Relaxed structures: P-3m1 Ta2C(0001) on Fd-3m HfW2(111)

3 cells of Ta2C(0001) on 1 of HfW2(111), with [01-10] along [10-1]; the film is strained by −0.5% and −0.5% in the plane and +0.5% along its normal. The learned potential PET-MAD placed the film on the substrate, for up to three pairs of terminations. DFT then relaxed up to 6 Å on each side of the interface, with the rest of the substrate held and the rest of the film rigid, and the same atoms of each slab alone.

The interface (9 C, 6 Hf, 18 Ta and 12 W atoms), relaxed in r2SCAN+rVV10:
45
Lattice="5.3444 0 0 -2.6722 4.6284 0 0 0 40.32" pbc="T T F"
Hf 2.679 1.549 7.213
W 0.011 0.003 7.627
Hf 0.012 3.09 8.134
W 1.34 0.771 9.745
W 4.013 0.772 9.749
W 2.677 3.085 9.748
Hf 0.003 3.086 11.385
W 2.674 1.542 11.922
Hf 0 0 12.477
W 2.671 0.001 14.108
W 1.337 2.314 14.107
W 4.007 2.315 14.108
Hf 5.343 0 15.762
W 0 3.085 16.282
Hf 2.671 1.544 16.876
W -0.018 1.53 18.456
W -1.341 3.878 18.461
W 1.353 3.851 18.455
Ta 2.671 1.54 20.517
Ta -0.001 3.083 20.837
Ta 2.67 4.627 20.821
C 3.547 0.028 22.023
C 0.923 1.542 22.022
C 3.545 3.056 22.022
Ta 1.789 0.014 23.267
Ta 4.444 1.544 23.269
Ta 1.789 3.078 23.269
Ta 2.672 1.542 25.703
Ta 0 3.084 25.703
Ta 2.672 4.627 25.703
C 0.891 1.542 26.962
C -1.781 3.085 26.962
C 0.891 4.628 26.962
Ta -0.89 1.542 28.222
Ta 1.782 3.085 28.222
Ta -0.89 4.628 28.222
Ta 2.675 1.542 30.64
Ta 0.002 3.085 30.64
Ta -2.67 4.628 30.64
C 3.566 0.001 31.896
C 0.894 1.543 31.896
C -1.778 3.086 31.896
Ta 1.784 0.001 33.172
Ta -0.888 1.543 33.172
Ta 1.784 3.086 33.172

The strained slab of P-3m1 Ta2C(0001) alone (9 C and 18 Ta atoms), relaxed in r2SCAN+rVV10:
27
Lattice="5.3444 0 0 -2.6722 4.6284 0 0 0 25.6" pbc="T T F"
Ta -0.005 0.018 6.606
Ta 2.668 1.561 6.606
Ta -0.005 3.104 6.606
C 3.558 0.018 7.835
C 0.886 1.56 7.835
C -1.787 3.103 7.835
Ta 1.778 0.019 9.082
Ta -0.895 1.562 9.082
Ta 1.778 3.105 9.082
Ta 5.335 0.01 11.541
Ta 2.662 1.553 11.541
Ta -0.01 3.095 11.541
C 3.554 0.011 12.8
C 0.881 1.554 12.8
C 3.554 3.096 12.8
Ta 1.773 0.01 14.06
Ta 4.445 1.553 14.06
Ta 1.773 3.096 14.06
Ta 5.337 0.011 16.478
Ta 2.665 1.553 16.478
Ta -0.007 3.096 16.478
C 3.557 0.012 17.734
C 0.885 1.554 17.734
C -1.788 3.097 17.734
Ta 1.774 0.012 19.01
Ta -0.898 1.555 19.01
Ta 1.774 3.097 19.01

The interface (9 C, 6 Hf, 18 Ta and 12 W atoms), relaxed in r2SCAN+rVV10:
45
Lattice="5.3444 0 0 -2.6722 4.6284 0 0 0 40.32" pbc="T T F"
W 1.317 0.75 7.309
W 4.035 0.751 7.312
W 2.672 3.108 7.311
Hf 0.002 3.085 8.79
W 2.674 1.541 9.417
Hf -2.671 4.627 9.921
W -1.334 2.314 11.588
W 1.336 2.314 11.588
W 0 4.626 11.586
Hf 0 0 13.229
W 0.002 3.084 13.765
Hf 2.671 1.542 14.327
W -0.004 1.526 15.952
W -1.345 3.867 15.953
W 1.354 3.858 15.952
Hf 2.671 1.539 17.605
Hf 0.003 3.084 18.347
W 2.668 4.627 18.326
Ta 3.563 0.049 20.628
Ta 0.891 1.524 20.634
Ta 3.505 3.1 20.628
C 1.762 0.005 21.904
C -0.898 1.562 21.903
C 1.754 3.109 21.905
Ta 5.327 0.016 23.155
Ta 2.657 1.562 23.167
Ta -0.018 3.104 23.153
Ta 3.544 0.017 25.59
Ta 0.872 1.56 25.59
Ta 3.544 3.102 25.59
C 1.763 0.018 26.849
C 4.435 1.56 26.849
C 1.763 3.103 26.849
Ta 5.326 0.017 28.109
Ta 2.654 1.56 28.109
Ta -0.018 3.103 28.109
Ta 3.547 0.018 30.527
Ta 0.874 1.56 30.527
Ta 3.547 3.103 30.527
C 1.766 0.019 31.783
C 4.438 1.561 31.783
C 1.766 3.104 31.783
Ta 5.328 0.019 33.059
Ta 2.656 1.562 33.059
Ta -0.016 3.104 33.059
